Relaxed structures from a DFT study of the reaction Be (adatom) + Ga (top layer) → Be (top layer) + Ga (adatom) (an adatom's exchange into the top layer) on clean GaSb(110)

They can include metastable forms and reference structures, such as a clean host or a free molecule. Learned potentials proposed many of the starting structures, and made any amorphous part.

A slab (BeGa30H12Sb30), relaxed in r2SCAN+rVV10 with the first 24 atoms held:
73
Lattice="12.9505 0 0 0 12.2098 0 0 0 25" pbc="T T F"
H 2.158 3.586 6
H 6.475 3.586 6
H 10.792 3.586 6
H 2.158 9.691 6
H 6.475 9.691 6
H 10.792 9.691 6
H 0 0.906 6.123
H 4.317 0.906 6.123
H 8.634 0.906 6.123
H 0 7.011 6.123
H 4.317 7.011 6.123
H 8.634 7.011 6.123
Ga 0 0 7.404
Ga 4.317 0 7.404
Ga 8.634 0 7.404
Sb 2.158 4.579 7.404
Sb 6.475 4.579 7.404
Sb 10.792 4.579 7.404
Ga 0 6.105 7.404
Ga 4.317 6.105 7.404
Ga 8.634 6.105 7.404
Sb 2.158 10.684 7.404
Sb 6.475 10.684 7.404
Sb 10.792 10.684 7.404
Ga 2.15 2.963 9.516
Ga 6.472 2.985 9.547
Ga 10.779 2.982 9.518
Ga 2.168 9.076 9.513
Ga 6.482 9.078 9.52
Ga 10.798 9.067 9.513
Sb 8.629 1.45 9.566
Sb 4.322 1.451 9.578
Sb 12.928 1.454 9.569
Sb 8.636 7.543 9.59
Sb 0.007 7.553 9.566
Sb 4.328 7.55 9.567
Sb 2.141 4.483 11.693
Sb 10.789 4.471 11.719
Ga 4.294 6.006 11.685
Ga 8.632 6.006 11.732
Ga 12.935 6.019 11.693
Sb 10.803 10.536 11.722
Sb 2.154 10.646 11.655
Sb 6.495 10.57 11.717
Ga 4.346 12.135 11.717
Ga 8.668 12.077 11.655
Ga 12.93 12.133 11.699
Sb 6.465 4.487 11.766
Sb 8.675 1.414 13.779
Sb 4.204 7.631 13.75
Sb 12.936 7.59 13.822
Sb 0.042 1.467 13.854
Sb 4.317 1.486 13.872
Ga 10.821 2.979 13.939
Ga 2.178 3.066 13.944
Sb 8.565 7.485 13.936
Ga 6.408 9.082 13.943
Ga 2.092 9.196 13.854
Ga 6.526 2.957 13.97
Ga 10.728 9.058 13.97
Ga 0.126 5.585 15.471
Ga 4.3 11.672 15.527
Ga 8.624 11.669 15.51
Ga 12.938 11.67 15.53
Ga 8.829 5.439 15.595
Ga 4.112 6.11 15.843
Sb 2.24 4.343 16.289
Sb 11.011 4.256 16.287
Sb 2.145 10.362 16.258
Sb 6.459 10.384 16.28
Sb 10.777 10.382 16.292
Sb 7.203 3.578 16.519
Be 5.982 5.488 16.715

A slab (BeGa30H12Sb30), relaxed in r2SCAN+rVV10 with the first 24 atoms held:
73
Lattice="12.9505 0 0 0 12.2098 0 0 0 25" pbc="T T F"
H 2.158 3.586 6
H 6.475 3.586 6
H 10.792 3.586 6
H 2.158 9.691 6
H 6.475 9.691 6
H 10.792 9.691 6
H 0 0.906 6.123
H 4.317 0.906 6.123
H 8.634 0.906 6.123
H 0 7.011 6.123
H 4.317 7.011 6.123
H 8.634 7.011 6.123
Ga 0 0 7.404
Ga 4.317 0 7.404
Ga 8.634 0 7.404
Sb 2.158 4.579 7.404
Sb 6.475 4.579 7.404
Sb 10.792 4.579 7.404
Ga 0 6.105 7.404
Ga 4.317 6.105 7.404
Ga 8.634 6.105 7.404
Sb 2.158 10.684 7.404
Sb 6.475 10.684 7.404
Sb 10.792 10.684 7.404
Ga 2.146 2.973 9.522
Ga 6.484 2.967 9.519
Ga 10.795 2.98 9.524
Ga 2.154 9.072 9.517
Ga 6.475 9.065 9.496
Ga 10.798 9.083 9.526
Sb 12.945 1.446 9.579
Sb 4.312 1.461 9.566
Sb 8.645 1.45 9.574
Sb 4.315 7.547 9.566
Sb 8.64 7.546 9.587
Sb 12.944 7.539 9.587
Ga 4.314 5.956 11.65
Sb 6.476 10.633 11.636
Sb 6.485 4.446 11.719
Sb 10.779 4.439 11.745
Sb 2.141 4.458 11.724
Ga 8.634 5.994 11.717
Ga 12.936 5.991 11.72
Sb 2.16 10.596 11.696
Sb 10.814 10.601 11.719
Ga 8.653 12.126 11.708
Ga 0.022 12.152 11.738
Ga 4.3 12.152 11.705
Ga 6.405 9.023 13.713
Sb 4.302 7.442 13.797
Sb 8.576 1.412 13.903
Sb 0.05 1.493 13.91
Sb 4.3 1.528 13.851
Sb 8.62 7.547 13.866
Sb 0.019 7.553 13.856
Ga 2.212 9.059 13.865
Ga 10.792 9.063 13.896
Ga 10.78 2.946 13.989
Ga 6.468 3.067 14.021
Ga 2.186 3.148 14.069
Ga 8.695 11.56 15.535
Ga 12.911 11.643 15.522
Ga 4.131 11.712 15.467
Ga 8.658 5.539 15.574
Ga 0.081 5.588 15.596
Sb 6.316 10.372 16.087
Ga 4.449 6.15 16.188
Sb 6.462 4.35 16.317
Sb 10.848 4.284 16.295
Sb 2.111 10.3 16.263
Sb 10.808 10.261 16.311
Sb 2.322 4.493 16.391
Be 5.236 8.2 16.532

A slab (BeGa30H12Sb30), relaxed in r2SCAN+rVV10 with the first 24 atoms held:
73
Lattice="12.9505 0 0 0 12.2098 0 0 0 22.5" pbc="T T F"
H 2.158 3.586 6
H 6.475 3.586 6
H 10.792 3.586 6
H 2.158 9.691 6
H 6.475 9.691 6
H 10.792 9.691 6
H 0 0.906 6.122
H 4.317 0.906 6.122
H 8.634 0.906 6.122
H 0 7.011 6.122
H 4.317 7.011 6.122
H 8.634 7.011 6.122
Ga 0 0 7.404
Ga 4.317 0 7.404
Ga 8.634 0 7.404
Sb 2.158 4.579 7.404
Sb 6.475 4.579 7.404
Sb 10.792 4.579 7.404
Ga 0 6.105 7.404
Ga 4.317 6.105 7.404
Ga 8.634 6.105 7.404
Sb 2.158 10.684 7.404
Sb 6.475 10.684 7.404
Sb 10.792 10.684 7.404
Ga 2.147 2.973 9.523
Ga 6.484 2.969 9.517
Ga 10.796 2.978 9.523
Ga 2.156 9.071 9.516
Ga 6.473 9.065 9.497
Ga 10.799 9.081 9.525
Sb 12.947 1.445 9.58
Sb 4.314 1.461 9.567
Sb 8.644 1.452 9.571
Sb 4.315 7.545 9.568
Sb 8.64 7.548 9.586
Sb 12.946 7.539 9.587
Sb 6.477 10.636 11.635
Sb 6.485 4.447 11.715
Sb 10.78 4.436 11.743
Sb 2.142 4.457 11.726
Ga 4.313 5.955 11.65
Ga 8.636 5.991 11.712
Ga 12.936 5.989 11.718
Sb 2.161 10.595 11.695
Sb 10.815 10.6 11.719
Ga 8.655 12.128 11.704
Ga 0.024 12.151 11.739
Ga 4.299 12.151 11.706
Ga 6.406 9.025 13.712
Sb 4.298 1.532 13.849
Sb 4.304 7.446 13.795
Sb 8.576 1.416 13.897
Sb 0.05 1.492 13.911
Sb 8.62 7.546 13.862
Sb 0.02 7.552 13.852
Ga 2.211 9.058 13.861
Ga 10.791 9.059 13.893
Ga 10.779 2.945 13.986
Ga 6.468 3.07 14.017
Ga 2.185 3.151 14.075
Ga 8.699 11.568 15.535
Ga 12.913 11.643 15.522
Ga 4.135 11.714 15.461
Ga 8.663 5.538 15.567
Ga 0.088 5.592 15.597
Sb 6.319 10.373 16.083
Ga 4.453 6.15 16.184
Sb 10.853 4.286 16.288
Sb 6.465 4.353 16.315
Sb 2.116 10.301 16.257
Sb 10.808 10.262 16.306
Sb 2.326 4.495 16.395
Be 5.235 8.202 16.531

A slab (BeGa30H12Sb30), relaxed in r2SCAN+rVV10 with the first 24 atoms held:
73
Lattice="12.9505 0 0 0 12.2098 0 0 0 22.5" pbc="T T F"
H 2.158 3.586 6
H 6.475 3.586 6
H 10.792 3.586 6
H 2.158 9.691 6
H 6.475 9.691 6
H 10.792 9.691 6
H 0 0.906 6.122
H 4.317 0.906 6.122
H 8.634 0.906 6.122
H 0 7.011 6.122
H 4.317 7.011 6.122
H 8.634 7.011 6.122
Ga 0 0 7.404
Ga 4.317 0 7.404
Ga 8.634 0 7.404
Sb 2.158 4.579 7.404
Sb 6.475 4.579 7.404
Sb 10.792 4.579 7.404
Ga 0 6.105 7.404
Ga 4.317 6.105 7.404
Ga 8.634 6.105 7.404
Sb 2.158 10.684 7.404
Sb 6.475 10.684 7.404
Sb 10.792 10.684 7.404
Ga 2.153 2.967 9.513
Ga 6.482 2.972 9.514
Ga 10.79 2.977 9.522
Ga 2.157 9.067 9.504
Ga 6.48 9.077 9.519
Ga 10.791 9.085 9.525
Sb 8.636 1.447 9.574
Sb 12.945 1.449 9.575
Sb 4.319 1.456 9.569
Sb 4.32 7.547 9.579
Sb 8.639 7.546 9.583
Sb 12.944 7.547 9.58
Sb 6.491 4.446 11.716
Sb 10.789 4.447 11.733
Sb 2.138 4.452 11.711
Ga 4.316 5.942 11.661
Ga 8.635 5.999 11.713
Ga 12.938 5.997 11.705
Sb 2.164 10.612 11.661
Sb 6.477 10.598 11.699
Sb 10.79 10.61 11.711
Ga 0.005 12.14 11.721
Ga 4.325 12.142 11.707
Ga 8.626 12.14 11.72
Sb 4.343 7.473 13.818
Sb 12.947 7.559 13.841
Ga 2.2 9.038 13.78
Sb 0.048 1.459 13.902
Sb 4.316 1.5 13.858
Sb 8.605 1.462 13.891
Sb 8.631 7.552 13.855
Ga 6.454 9.067 13.872
Ga 10.785 9.086 13.892
Ga 10.795 2.967 13.979
Ga 2.18 3.086 14.016
Ga 6.465 3.067 14.018
Be 4.338 5.709 15.516
Ga 8.638 11.626 15.527
Ga 12.886 11.603 15.52
Ga 4.384 11.676 15.483
Ga 0.017 5.567 15.553
Ga 8.567 5.552 15.559
Sb 2.215 10.343 16.151
Sb 10.778 4.299 16.289
Sb 2.303 4.499 16.275
Sb 6.301 4.453 16.27
Sb 6.463 10.314 16.258
Sb 10.768 10.292 16.295
Ga 3.621 7.745 16.753
